Relaxed crystal structures

CdV2O4 (Fddd), relaxed in r2SCAN:
{"group": "Fddd", "origin": 2, "cell": {"a": 8.383, "b": 8.653, "c": 9.056}, "sites": [["Cd", "8a", 0.125, 0.125, 0.125], ["V", "16d", 0.5, 0.5, 0.5], ["O", "32h", 0.0122, 0.0201, 0.7296]]}

CuCdV2O6 (Immm), relaxed in r2SCAN:
{"group": "Immm", "cell": {"a": 7.431, "b": 7.329, "c": 7.293}, "sites": [["Cd", "2a", 0, 0, 0], ["Cd", "2b", 0, 0.5, 0.5], ["Cu", "2c", 0.5, 0.5, 0], ["Cu", "2d", 0.5, 0, 0.5], ["V", "8k", 0.25, 0.25, 0.25], ["O", "8l", 0, 0.314, 0.2016], ["O", "8m", 0.1798, 0, 0.3], ["O", "8n", 0.2718, 0.1941, 0]]}

CdVO3 (R-3c), relaxed in r2SCAN:
{"group": "R-3c", "cell": {"a": 5.296, "c": 13.091}, "sites": [["Cd", "6a", 0, 0, 0.25], ["V", "6b", 0, 0, 0], ["O", "18e", 0.4187, 0, 0.25]]}

CdNbO3 (R-3c), no spin, relaxed in r2SCAN:
{"group": "R-3c", "cell": {"a": 5.6, "c": 13.415}, "sites": [["Cd", "6a", 0, 0, 0.25], ["Nb", "6b", 0, 0, 0], ["O", "18e", 0.4073, 0, 0.25]]}

Cd2CrVO6 (P21/c), relaxed in r2SCAN:
{"group": "P2_1/n", "cell": {"a": 5.247, "b": 5.325, "c": 7.505, "beta": 90.12}, "sites": [["Cd", "4e", 0.9923, 0.0382, 0.2506], ["Cr", "2c", 0, 0.5, 0], ["V", "2b", 0.5, 0, 0], ["O", "4e", 0.0858, 0.4766, 0.255], ["O", "4e", 0.697, 0.289, 0.0454], ["O", "4e", 0.2096, 0.1999, 0.9565]]}

BaCdV2O6 (Fm-3m), relaxed in r2SCAN:
{"group": "Fm-3m", "cell": {"a": 7.719}, "sites": [["Ba", "4a", 0, 0, 0], ["Cd", "4b", 0.5, 0.5, 0.5], ["V", "8c", 0.25, 0.25, 0.25], ["O", "24d", 0, 0.25, 0.25]]}

CdInV2O6 (Pmn21), relaxed in r2SCAN:
{"group": "Pmn2_1", "cell": {"a": 7.589, "b": 5.366, "c": 5.235}, "sites": [["Cd", "2a", 0, 0.7966, 0.988], ["In", "2a", 0, 0.3057, 0.5185], ["V", "4b", 0.2502, 0.251, 0.0014], ["O", "2a", 0, 0.2141, 0.1216], ["O", "2a", 0, 0.6999, 0.3996], ["O", "4b", 0.1901, 0.0506, 0.6789], ["O", "4b", 0.193, 0.5316, 0.7938]]}
